Relaxed surfaces of Zr7TaC8 (Fm-3m)

Miller indices refer to the conventional cell with roughly a = 9.3 Å. A slab's termination, or an adsorbate's site, needn't be the most stable one. Unless it was free, the lattice is the bulk crystal's, which may come from another functional.

A (100) slab with C4Zr4 beyond the crystal's formula (C20Ta2Zr18), relaxed in r2SCAN:
40
Lattice="6.6119 0 0 0 6.6119 0 0 0 24.4543" pbc="T T F"
C 3.306 0 7.547
C 0 3.306 7.547
C 0 0 7.581
Zr 1.655 1.655 7.637
Zr 4.957 1.655 7.637
Zr 1.655 4.957 7.637
Zr 4.957 4.957 7.637
C 3.306 3.306 7.654
Zr 0 0 9.917
Zr 3.306 0 9.908
C 1.689 1.689 9.87
C 4.923 1.689 9.87
Zr 0 3.306 9.908
Ta 3.306 3.306 9.898
C 1.689 4.923 9.87
C 4.923 4.923 9.87
C 3.306 0 12.227
Zr 1.653 1.653 12.227
Zr 4.959 1.653 12.227
C 0 3.306 12.227
C 3.306 3.306 12.17
Zr 1.653 4.959 12.227
Zr 4.959 4.959 12.227
C 0 0 12.285
Zr 3.306 0 14.546
Zr 0 3.306 14.546
Zr 3.306 3.306 14.538
Ta 0 0 14.556
C 1.617 1.617 14.584
C 4.995 1.617 14.584
C 1.617 4.995 14.584
C 4.995 4.995 14.584
C 0 0 16.8
Zr 1.651 1.651 16.817
Zr 4.961 1.651 16.817
Zr 1.651 4.961 16.817
Zr 4.961 4.961 16.817
C 3.306 0 16.908
C 0 3.306 16.908
C 3.306 3.306 16.873

A (100) slab with C4TaZr3 beyond the crystal's formula (C20Ta3Zr17), relaxed in r2SCAN:
40
Lattice="6.6119 0 0 0 6.6119 0 0 0 24.3507" pbc="T T F"
C 1.701 1.701 7.509
C 4.911 1.701 7.509
C 1.701 4.911 7.509
C 4.911 4.911 7.509
Zr 0 0 7.597
Zr 3.306 0 7.565
Zr 0 3.306 7.565
Ta 3.306 3.306 7.715
C 0 0 9.847
C 3.306 0 9.812
C 0 3.306 9.812
C 3.306 3.306 9.774
Zr 1.643 1.643 9.868
Zr 4.969 1.643 9.868
Zr 1.643 4.969 9.868
Zr 4.969 4.969 9.868
Ta 0 0 12.175
Zr 3.306 0 12.175
C 1.617 1.617 12.175
C 4.995 1.617 12.175
Zr 0 3.306 12.175
Zr 3.306 3.306 12.175
C 1.617 4.995 12.175
C 4.995 4.995 12.175
C 0 0 14.504
C 3.306 0 14.538
Zr 1.643 1.643 14.483
Zr 4.969 1.643 14.483
C 0 3.306 14.538
Zr 1.643 4.969 14.483
Zr 4.969 4.969 14.483
C 3.306 3.306 14.577
Ta 3.306 3.306 16.636
Zr 0 0 16.754
Zr 3.306 0 16.786
C 1.701 1.701 16.842
C 4.911 1.701 16.842
Zr 0 3.306 16.786
C 1.701 4.911 16.842
C 4.911 4.911 16.842

A (100) slab with C6Zr8 beyond the crystal's formula (C38Ta4Zr36), relaxed in r2SCAN:
78
Lattice="9.3507 0 0 0 9.3507 0 0 0 24.4543" pbc="T T F"
C 2.352 2.353 7.524
C 6.999 2.353 7.524
C 2.352 6.997 7.524
C 6.999 6.997 7.524
C 0 0 7.583
Zr 4.675 2.218 7.633
Zr 2.217 4.675 7.638
Zr 7.133 4.675 7.638
Zr 4.675 7.132 7.633
Zr 2.309 0 7.652
C 4.675 0 7.661
Zr 7.041 0 7.652
Zr 0 2.309 7.654
C 0 4.675 7.668
Zr 0 7.042 7.654
Zr 0 0 9.934
C 2.384 0 9.873
Ta 4.675 0 9.928
C 6.967 0 9.873
Zr 2.34 2.34 9.908
C 4.675 2.291 9.854
Zr 7.011 2.34 9.908
C 0 2.385 9.877
Ta 0 4.675 9.932
C 2.288 4.675 9.857
C 7.063 4.675 9.857
C 0 6.966 9.877
Zr 2.34 7.011 9.908
Zr 7.011 7.011 9.908
C 4.675 7.06 9.854
Zr 4.675 4.675 9.983
Zr 2.338 0 12.227
C 4.675 0 12.166
Zr 7.013 0 12.227
Zr 0 2.328 12.23
C 2.338 2.337 12.227
Zr 4.675 2.328 12.225
C 7.013 2.337 12.227
C 0 4.675 12.201
Zr 2.338 4.675 12.227
Zr 7.013 4.675 12.227
Zr 0 7.022 12.23
C 2.338 7.013 12.227
Zr 4.675 7.022 12.225
C 7.013 7.013 12.227
C 0 0 12.289
C 4.675 4.675 12.253
Ta 0 0 14.526
Zr 4.675 0 14.52
Zr 2.336 2.34 14.546
Zr 7.015 2.34 14.546
Zr 0 4.675 14.472
Ta 4.675 4.675 14.522
Zr 2.336 7.011 14.546
Zr 7.015 7.011 14.546
C 2.292 0 14.581
C 7.059 0 14.581
C 0 2.291 14.601
C 4.675 2.385 14.577
C 2.388 4.675 14.597
C 6.963 4.675 14.597
C 4.675 6.966 14.577
C 0 7.06 14.601
C 0 0 16.793
Zr 2.366 0 16.802
Zr 6.985 0 16.802
Zr 0 2.218 16.821
Zr 4.675 2.309 16.8
Zr 2.458 4.675 16.816
C 4.675 4.675 16.786
Zr 6.893 4.675 16.816
Zr 4.675 7.042 16.8
Zr 0 7.132 16.821
C 4.675 0 16.871
C 2.324 2.353 16.93
C 7.027 2.353 16.93
C 2.324 6.997 16.93
C 7.027 6.997 16.93

A (100) slab with C6Ta2Zr6 beyond the crystal's formula (C38Ta6Zr34), relaxed in r2SCAN:
78
Lattice="6.6119 0 0 0 13.2238 0 0 0 24.3507" pbc="T T F"
C 1.679 1.723 7.533
C 4.878 1.752 7.473
C 1.737 4.886 7.458
C 1.708 8.278 7.514
C 4.934 8.293 7.48
C 1.704 11.523 7.504
C 4.909 11.524 7.517
Zr 0.045 3.245 7.574
Zr 0.096 6.724 7.592
Zr 3.277 6.705 7.563
Zr 6.611 9.944 7.576
Zr 3.304 13.183 7.584
Zr 6.598 13.188 7.609
Ta 3.189 3.169 7.712
Ta 3.322 9.955 7.722
C 3.293 3.294 9.768
C 6.601 3.312 9.796
Zr 1.649 4.966 9.845
C 0.01 6.616 9.83
C 3.32 6.611 9.783
C 0.004 9.918 9.812
C 3.312 9.923 9.772
C 3.302 13.217 9.822
Zr 1.629 1.617 9.906
Zr 4.958 1.64 9.867
Zr 4.974 4.968 9.898
Zr 1.651 8.272 9.888
Zr 4.979 8.257 9.862
Zr 1.641 11.58 9.883
Zr 4.97 11.583 9.884
C 6.604 13.218 9.853
C 4.996 4.992 12.137
C 1.615 1.62 12.214
C 4.989 1.62 12.184
Zr 0 3.306 12.175
Zr 3.306 3.306 12.175
C 1.623 4.991 12.167
Ta 0.012 6.616 12.165
Zr 3.306 6.614 12.168
C 1.622 8.229 12.17
C 4.998 8.227 12.166
Zr 0 9.918 12.175
Zr 3.306 9.918 12.175
C 1.614 11.609 12.185
C 4.99 11.606 12.181
Zr 3.306 13.222 12.183
Ta 6.6 13.22 12.186
Zr 4.983 4.995 14.445
Zr 1.638 1.644 14.452
Zr 4.963 1.646 14.506
Zr 1.654 4.972 14.483
C 0.008 6.618 14.497
C 3.31 6.618 14.528
Zr 1.642 8.253 14.466
Zr 4.971 8.256 14.467
C 6.608 9.917 14.539
Zr 1.633 11.579 14.489
Zr 4.961 11.564 14.462
C 6.602 13.22 14.521
C 3.292 0.001 14.568
C 0.011 3.3 14.555
C 3.319 3.318 14.582
C 3.3 9.913 14.579
Ta 3.423 3.443 16.639
Ta 3.29 9.88 16.629
Zr 0.014 6.647 16.741
Zr 6.567 3.367 16.776
C 4.933 4.888 16.818
Zr 3.308 6.653 16.767
C 1.703 8.312 16.834
C 4.908 8.312 16.847
Zr 0.001 9.892 16.774
C 4.904 11.558 16.837
Zr 3.335 13.131 16.788
Zr 6.516 13.111 16.759
C 4.875 1.726 16.893
C 1.734 4.86 16.878
C 1.678 11.543 16.871

A (100) slab with C4Zr8 beyond the crystal's formula (C36Ta4Zr36), relaxed in r2SCAN:
76
Lattice="6.6119 0 0 0 13.2238 0 0 0 24.4543" pbc="T T F"
C 0 3.354 7.549
C 0 9.869 7.539
C 0 0.002 7.58
C 3.306 0.002 7.551
C 3.306 3.336 7.626
Zr 1.659 8.421 7.644
Zr 4.953 8.421 7.644
C 3.306 9.887 7.618
Zr 1.658 1.608 7.662
Zr 4.954 1.608 7.662
Zr 1.659 4.798 7.657
Zr 4.953 4.798 7.657
Zr 1.658 11.62 7.652
Zr 4.954 11.62 7.652
C 1.685 4.925 9.848
C 4.927 4.925 9.848
C 1.685 8.299 9.83
C 4.927 8.299 9.83
Zr 0 0.003 9.941
Zr 3.306 0.002 9.933
C 1.691 1.684 9.881
C 4.921 1.684 9.881
Zr 0 3.29 9.948
Zr 0 9.933 9.932
Ta 3.306 9.941 9.938
C 1.691 11.537 9.869
C 4.92 11.537 9.869
Ta 3.306 3.285 9.953
Zr 0 6.606 9.979
Zr 3.306 6.609 9.963
C 3.306 0.001 12.236
Zr 1.654 1.645 12.235
Zr 4.958 1.645 12.235
C 3.306 3.305 12.196
Zr 1.653 4.959 12.227
Zr 4.959 4.959 12.227
C 3.306 6.612 12.19
Zr 1.652 8.273 12.22
Zr 4.96 8.273 12.22
C 0 9.917 12.218
C 3.306 9.917 12.154
Zr 1.653 11.571 12.227
Zr 4.959 11.571 12.227
C 0 0 12.3
C 0 3.306 12.264
C 0 6.613 12.258
Zr 0 3.309 14.492
Zr 3.306 3.312 14.476
Ta 0 6.633 14.502
Zr 3.306 6.628 14.507
Zr 0 9.916 14.521
Zr 3.306 9.915 14.513
Ta 0 13.2 14.517
Zr 3.306 13.209 14.522
C 1.621 1.619 14.624
C 4.991 1.619 14.624
C 1.621 4.993 14.606
C 4.991 4.993 14.606
C 1.615 8.234 14.573
C 4.997 8.234 14.573
C 1.615 11.605 14.586
C 4.997 11.605 14.586
C 0 0.03 16.837
Zr 1.647 1.497 16.811
Zr 4.965 1.497 16.811
Zr 1.647 5.12 16.797
Zr 4.965 5.12 16.797
C 0 6.582 16.828
Zr 1.648 8.31 16.793
Zr 4.964 8.31 16.793
Zr 1.648 11.522 16.802
Zr 4.964 11.522 16.802
C 3.306 0.049 16.915
C 3.306 6.564 16.905
C 0 9.916 16.903
C 3.306 9.916 16.875

A (100) slab with C4Ta2Zr6 beyond the crystal's formula (C36Ta6Zr34), relaxed in r2SCAN:
76
Lattice="6.6119 0 0 0 13.2238 0 0 0 24.3507" pbc="T T F"
C 1.707 1.731 7.503
C 4.905 1.731 7.503
Zr 3.306 6.792 7.546
C 1.692 8.291 7.49
C 4.92 8.291 7.49
C 1.704 11.524 7.516
C 4.908 11.524 7.516
Zr 0 3.175 7.591
Zr 0 6.823 7.581
Zr 0 9.975 7.591
Zr 3.306 13.15 7.606
Zr 0 13.161 7.629
Ta 3.306 3.057 7.709
Ta 3.306 9.988 7.73
C 3.306 3.292 9.745
C 3.306 6.612 9.741
C 0 3.311 9.773
C 0 6.623 9.803
C 0 9.923 9.815
C 3.306 9.929 9.776
C 3.306 13.212 9.839
Zr 1.642 1.62 9.913
Zr 4.97 1.62 9.913
Zr 1.644 4.968 9.893
Zr 4.968 4.968 9.893
Zr 1.641 8.272 9.884
Zr 4.971 8.272 9.884
Zr 1.641 11.582 9.904
Zr 4.971 11.582 9.904
C 0 13.214 9.87
C 1.619 4.992 12.129
C 4.993 4.992 12.129
C 1.619 1.62 12.221
C 4.993 1.62 12.221
Zr 0 3.306 12.175
Zr 3.306 3.306 12.175
Ta 0 6.621 12.158
Zr 3.306 6.614 12.161
C 1.619 8.229 12.161
C 4.993 8.229 12.161
Zr 0 9.918 12.175
Zr 3.306 9.918 12.175
C 1.619 11.607 12.19
C 4.993 11.607 12.19
Ta 0 13.215 12.193
Zr 3.306 13.221 12.19
Zr 1.642 4.992 14.438
Zr 4.97 4.992 14.438
Zr 1.641 8.253 14.447
Zr 4.971 8.253 14.447
Zr 1.644 1.644 14.457
Zr 4.968 1.644 14.457
C 0 6.622 14.481
C 3.306 6.624 14.511
C 0 9.913 14.536
Zr 1.641 11.564 14.466
Zr 4.971 11.564 14.466
C 0 13.213 14.548
C 3.306 0 14.61
C 0 3.301 14.577
C 3.306 3.32 14.606
C 3.306 9.906 14.574
Ta 3.306 3.555 16.641
Ta 3.306 9.848 16.621
Zr 0 6.675 16.721
Zr 3.306 6.686 16.744
Zr 0 3.437 16.759
C 1.707 4.881 16.847
C 4.905 4.881 16.847
C 1.704 8.312 16.834
C 4.908 8.312 16.834
Zr 0 9.861 16.76
Zr 0 13.013 16.77
Zr 3.306 13.044 16.805
C 1.692 11.545 16.861
C 4.92 11.545 16.861
